Relaxed structures from a DFT study of CH3N(C)CH2 adsorbed on Ni-terminated δ-Ni2Si(100) (axes b < a < c)

They can include metastable forms and reference structures, such as a clean host or a free molecule. Learned potentials proposed many of the starting structures, and made any amorphous part.

A slab (C3H5NNi48Si24), relaxed in rev-vdW-DF2 with the first 32 atoms held:
81
Lattice="10.2355 0 0 -0.551 10.2207 0 0 0 22.5" pbc="T T F"
Ni 0.311 1.679 6
Ni 7.85 4.234 6
Ni 5.154 6.789 6
Ni 2.457 9.344 6
Ni 4.737 0.949 6.646
Ni 2.041 3.504 6.646
Ni 9.58 6.059 6.646
Ni 6.883 8.614 6.646
Si 9.008 0.055 6.872
Si 6.311 2.61 6.872
Si 3.615 5.165 6.872
Si 0.918 7.72 6.872
Si 2.542 1.332 7.232
Si -0.155 3.887 7.232
Si 7.384 6.443 7.232
Si 4.687 8.998 7.232
Ni 8.507 2.226 7.459
Ni 5.81 4.782 7.459
Ni 3.114 7.337 7.459
Ni 0.417 9.892 7.459
Ni 6.777 0.401 8.104
Ni 4.081 2.956 8.104
Ni 1.384 5.511 8.104
Ni 8.923 8.067 8.104
Ni 0.762 2.154 8.508
Ni 8.3 4.709 8.508
Ni 5.604 7.264 8.508
Ni 2.907 9.819 8.508
Ni 9.268 0.329 9.154
Ni 6.571 2.884 9.154
Ni 3.874 5.439 9.154
Ni 1.178 7.994 9.154
Si 9.835 6.322 9.324
Si 7.131 8.889 9.332
Si 4.989 1.228 9.365
Si 2.305 3.759 9.36
Si 0.67 10.16 9.706
Si 8.745 2.471 9.795
Si 6.047 5.024 9.789
Si 3.347 7.582 9.778
Ni 0.078 4.127 9.949
Ni 7.634 6.706 9.92
Ni 4.913 9.25 9.944
Ni 2.778 1.574 9.978
Ni 7.17 0.869 10.526
Ni 4.508 3.395 10.542
Ni 1.828 5.883 10.537
Ni 9.376 8.597 10.549
Ni 5.235 6.849 11.011
Ni 0.359 1.564 11.114
Ni 7.899 4.311 11.05
Ni 2.391 9.391 11.082
Ni 4.701 0.906 11.602
Ni 1.984 3.461 11.594
Ni 9.556 6.076 11.562
Ni 6.896 8.6 11.567
Si 0.915 7.68 11.884
Si 8.956 0.037 12.116
Ni 8.468 2.241 12.2
Ni 5.77 4.767 12.217
Ni 3.141 7.285 12.156
Si 2.496 1.283 12.332
Si 6.226 2.541 12.295
Si -0.164 3.886 12.281
Si 3.517 5.059 12.293
Si 7.366 6.448 12.268
Si 4.691 8.979 12.279
Ni 0.393 9.822 12.7
Ni 6.768 0.366 12.883
Ni 4.029 2.905 12.9
Ni 8.921 8.081 12.949
Ni 1.336 5.536 12.97
C 0.174 8.463 13.975
H 3.001 7.946 14.734
C 0.813 6.273 14.762
N 0.919 7.725 14.783
H -0.231 5.979 14.916
H 2.092 9.382 15.308
C 2.145 8.288 15.351
H 1.467 5.843 15.534
H 2.272 7.942 16.385

A slab (C3H5NNi48Si24), relaxed in rev-vdW-DF2 with the first 32 atoms held:
81
Lattice="10.2355 0 0 -0.551 10.2207 0 0 0 22.5" pbc="T T F"
Ni 0.311 1.679 6
Ni 7.85 4.234 6
Ni 5.154 6.789 6
Ni 2.457 9.344 6
Ni 4.737 0.949 6.646
Ni 2.041 3.504 6.646
Ni 9.58 6.059 6.646
Ni 6.883 8.614 6.646
Si 9.008 0.055 6.872
Si 6.311 2.61 6.872
Si 3.615 5.165 6.872
Si 0.918 7.72 6.872
Si 2.542 1.332 7.232
Si -0.155 3.887 7.232
Si 7.384 6.443 7.232
Si 4.687 8.998 7.232
Ni 8.507 2.226 7.459
Ni 5.81 4.782 7.459
Ni 3.114 7.337 7.459
Ni 0.417 9.892 7.459
Ni 6.777 0.401 8.104
Ni 4.081 2.956 8.104
Ni 1.384 5.511 8.104
Ni 8.923 8.067 8.104
Ni 0.762 2.154 8.508
Ni 8.3 4.709 8.508
Ni 5.604 7.264 8.508
Ni 2.907 9.819 8.508
Ni 9.268 0.329 9.154
Ni 6.571 2.884 9.154
Ni 3.874 5.439 9.154
Ni 1.178 7.994 9.154
Si 2.293 3.785 9.35
Si 7.141 8.885 9.349
Si 4.996 1.225 9.371
Si 9.843 6.323 9.386
Si 8.723 2.464 9.769
Si 6.053 5.016 9.787
Si 3.349 7.583 9.77
Si 0.637 10.138 9.779
Ni 2.771 1.595 9.924
Ni 7.626 6.688 9.938
Ni 4.913 9.238 9.943
Ni 0.083 4.128 9.98
Ni 7.163 0.806 10.513
Ni 1.83 5.962 10.549
Ni 9.357 8.494 10.539
Ni 4.488 3.426 10.552
Ni 0.32 1.72 11.031
Ni 5.22 6.823 11.043
Ni 2.479 9.406 11.016
Ni 7.919 4.281 11.057
Ni 4.696 0.948 11.613
Ni 1.968 3.449 11.624
Ni 9.595 5.983 11.645
Ni 6.88 8.589 11.582
Ni 8.399 2.155 12.133
Si 2.512 1.262 12.231
Ni 5.826 4.735 12.237
Si 3.643 5.189 12.161
Ni 3.117 7.383 12.19
Si 0.848 7.701 12.189
Ni 0.368 9.879 12.224
Si 6.193 2.518 12.32
Si 7.397 6.418 12.269
Si 4.699 8.998 12.272
Si 8.384 10.197 12.306
Si 10.002 3.776 12.38
Ni 6.746 0.355 12.916
Ni 1.447 5.619 12.909
Ni 8.896 8.025 12.91
Ni 3.951 2.948 12.96
C 2.494 4.056 13.423
C 0.237 3.581 14.279
N 1.528 4.308 14.414
H 0.36 2.518 14.563
H 9.733 4.057 14.94
H 2.919 5.174 15.727
C 1.983 4.606 15.781
H 2.151 3.664 16.329
H 1.215 5.2 16.293

A slab (C3H5NNi48Si24), relaxed in rev-vdW-DF2 with the first 32 atoms held:
81
Lattice="10.2355 0 0 -0.551 10.2207 0 0 0 22.5" pbc="T T F"
Ni 0.311 1.679 6
Ni 7.85 4.234 6
Ni 5.154 6.789 6
Ni 2.457 9.344 6
Ni 4.737 0.949 6.646
Ni 2.041 3.504 6.646
Ni 9.58 6.059 6.646
Ni 6.883 8.614 6.646
Si 9.008 0.055 6.872
Si 6.311 2.61 6.872
Si 3.615 5.165 6.872
Si 0.918 7.72 6.872
Si 2.542 1.332 7.232
Si -0.155 3.887 7.232
Si 7.384 6.443 7.232
Si 4.687 8.998 7.232
Ni 8.507 2.226 7.459
Ni 5.81 4.782 7.459
Ni 3.114 7.337 7.459
Ni 0.417 9.892 7.459
Ni 6.777 0.401 8.104
Ni 4.081 2.956 8.104
Ni 1.384 5.511 8.104
Ni 8.923 8.067 8.104
Ni 0.762 2.154 8.508
Ni 8.3 4.709 8.508
Ni 5.604 7.264 8.508
Ni 2.907 9.819 8.508
Ni 9.268 0.329 9.154
Ni 6.571 2.884 9.154
Ni 3.874 5.439 9.154
Ni 1.178 7.994 9.154
Si 2.307 3.764 9.331
Si 9.834 6.338 9.338
Si 7.14 8.891 9.344
Si 4.991 1.221 9.377
Si 8.739 2.462 9.79
Si 6.041 5.029 9.776
Si 3.327 7.577 9.796
Si 0.641 10.122 9.783
Ni 0.092 4.14 9.899
Ni 7.607 6.689 9.922
Ni 4.921 9.243 9.923
Ni 2.774 1.577 9.979
Ni 7.182 0.851 10.54
Ni 4.527 3.391 10.507
Ni 9.31 8.491 10.522
Ni 1.797 5.927 10.589
Ni 0.364 1.706 11.047
Ni 7.903 4.274 11.025
Ni 5.171 6.845 11.041
Ni 2.513 9.401 11.038
Ni 4.688 0.963 11.63
Ni 2.056 3.486 11.572
Ni 9.568 6.045 11.562
Ni 6.853 8.595 11.572
Si 3.58 5.192 12.149
Ni 8.498 2.195 12.219
Si -0.186 3.886 12.181
Ni 5.816 4.767 12.19
Ni 3.061 7.358 12.249
Ni 0.361 9.771 12.18
Si 2.462 1.186 12.321
Si 6.278 2.544 12.275
Si 7.369 6.433 12.252
Si 4.67 9.009 12.262
Si 8.387 10.2 12.277
Si 0.825 7.582 12.385
Ni 6.754 0.366 12.906
Ni 4.089 3.079 12.876
Ni 8.862 8.019 12.907
Ni 1.345 5.401 13.023
C 2.485 2.51 13.601
N 1.749 3.022 14.583
C 1.68 4.466 14.772
H 9.973 2.505 14.923
H 0.907 1.154 15.036
H 2.648 4.855 15.114
C 0.746 2.211 15.274
H 0.892 4.694 15.502
H 0.814 2.379 16.358

A slab (C3H5NNi48Si24), relaxed in rev-vdW-DF2 with the first 32 atoms held:
81
Lattice="10.2355 0 0 -0.551 10.2207 0 0 0 22.5" pbc="T T F"
Ni 0.311 1.679 6
Ni 7.85 4.234 6
Ni 5.154 6.789 6
Ni 2.457 9.344 6
Ni 4.737 0.949 6.646
Ni 2.041 3.504 6.646
Ni 9.58 6.059 6.646
Ni 6.883 8.614 6.646
Si 9.008 0.055 6.872
Si 6.311 2.61 6.872
Si 3.615 5.165 6.872
Si 0.918 7.72 6.872
Si 2.542 1.332 7.232
Si -0.155 3.887 7.232
Si 7.384 6.443 7.232
Si 4.687 8.998 7.232
Ni 8.507 2.226 7.459
Ni 5.81 4.782 7.459
Ni 3.114 7.337 7.459
Ni 0.417 9.892 7.459
Ni 6.777 0.401 8.104
Ni 4.081 2.956 8.104
Ni 1.384 5.511 8.104
Ni 8.923 8.067 8.104
Ni 0.762 2.154 8.508
Ni 8.3 4.709 8.508
Ni 5.604 7.264 8.508
Ni 2.907 9.819 8.508
Ni 9.268 0.329 9.154
Ni 6.571 2.884 9.154
Ni 3.874 5.439 9.154
Ni 1.178 7.994 9.154
Si 2.296 3.781 9.338
Si 7.138 8.889 9.307
Si 5.001 1.231 9.401
Si 9.845 6.329 9.356
Si 8.712 2.482 9.772
Si 6.066 4.992 9.797
Si 3.345 7.577 9.792
Si 0.644 10.147 9.793
Ni 2.777 1.589 9.935
Ni 7.623 6.693 9.901
Ni 4.907 9.235 9.929
Ni 0.076 4.136 9.964
Ni 7.179 0.791 10.497
Ni 1.806 5.961 10.518
Ni 9.356 8.505 10.527
Ni 4.493 3.42 10.553
Ni 2.495 9.41 11.028
Ni 0.266 1.741 11.077
Ni 7.971 4.345 11.088
Ni 5.197 6.715 11.08
Ni 6.857 8.588 11.517
Ni 4.693 0.918 11.64
Ni 2.007 3.502 11.568
Ni 9.623 6.079 11.603
Ni 8.301 2.216 12.136
Si 8.953 0.018 12.166
Si 3.623 5.126 12.197
Si 7.382 6.485 12.212
Ni 3.087 7.342 12.195
Si 4.689 8.936 12.249
Ni 0.392 9.869 12.217
Si 2.459 1.349 12.254
Ni 5.888 4.645 12.32
Si -0.102 3.88 12.372
Si 0.851 7.678 12.378
Si 6.048 2.346 12.765
Ni 6.777 0.258 12.915
Ni 3.938 2.96 12.949
Ni 1.472 5.533 12.873
Ni 8.863 8.081 12.896
C 7.453 3.738 13.014
N 8.106 4.055 14.174
C 9.51 3.718 14.252
H 9.68 2.68 14.594
H -0.212 4.41 14.942
H 6.443 4.967 15.048
C 7.523 4.874 15.224
H 7.972 5.886 15.217
H 7.703 4.409 16.206

A slab (C3H5NNi48Si24), relaxed in rev-vdW-DF2 with the first 32 atoms held:
81
Lattice="10.2355 0 0 -0.551 10.2207 0 0 0 22.5" pbc="T T F"
Ni 0.311 1.679 6
Ni 7.85 4.234 6
Ni 5.154 6.789 6
Ni 2.457 9.344 6
Ni 4.737 0.949 6.646
Ni 2.041 3.504 6.646
Ni 9.58 6.059 6.646
Ni 6.883 8.614 6.646
Si 9.008 0.055 6.872
Si 6.311 2.61 6.872
Si 3.615 5.165 6.872
Si 0.918 7.72 6.872
Si 2.542 1.332 7.232
Si -0.155 3.887 7.232
Si 7.384 6.443 7.232
Si 4.687 8.998 7.232
Ni 8.507 2.226 7.459
Ni 5.81 4.782 7.459
Ni 3.114 7.337 7.459
Ni 0.417 9.892 7.459
Ni 6.777 0.401 8.104
Ni 4.081 2.956 8.104
Ni 1.384 5.511 8.104
Ni 8.923 8.067 8.104
Ni 0.762 2.154 8.508
Ni 8.3 4.709 8.508
Ni 5.604 7.264 8.508
Ni 2.907 9.819 8.508
Ni 9.268 0.329 9.154
Ni 6.571 2.884 9.154
Ni 3.874 5.439 9.154
Ni 1.178 7.994 9.154
Si 9.829 6.32 9.31
Si 7.125 8.893 9.338
Si 4.995 1.222 9.369
Si 2.304 3.763 9.365
Si 3.368 7.6 9.742
Si 8.746 2.478 9.79
Si 6.047 5.029 9.785
Si 0.661 10.156 9.754
Ni 0.091 4.139 9.942
Ni 7.621 6.699 9.928
Ni 2.778 1.58 9.972
Ni 4.921 9.252 9.964
Ni 7.187 0.871 10.534
Ni 4.526 3.383 10.533
Ni 1.888 5.954 10.532
Ni 9.314 8.587 10.535
Ni 7.913 4.299 11.033
Ni 0.355 1.653 11.071
Ni 5.122 6.821 11.061
Ni 2.443 9.325 11.07
Ni 9.578 6.05 11.547
Ni 4.686 0.898 11.606
Ni 1.98 3.52 11.618
Ni 6.87 8.572 11.577
Si 0.882 7.718 11.795
Si 8.921 0.017 12.147
Si 3.589 5.082 12.119
Ni 8.479 2.235 12.219
Ni 5.825 4.748 12.211
Si 2.489 1.304 12.307
Si 6.228 2.521 12.289
Si -0.17 3.911 12.299
Si 7.394 6.445 12.268
Si 4.674 8.956 12.305
Ni 3.12 7.293 12.506
Ni 0.344 9.861 12.513
Ni 6.748 0.356 12.884
Ni 4.032 2.924 12.875
Ni 8.945 8.069 12.931
Ni 1.342 5.643 12.974
C 1.809 7.201 13.839
C 0.11 8.841 14.339
H 9.501 8.092 14.6
N 1.364 8.183 14.635
H 2.682 9.822 14.86
H -0.037 9.683 15.029
C 2.339 8.941 15.431
H 3.197 8.295 15.645
H 1.866 9.264 16.368
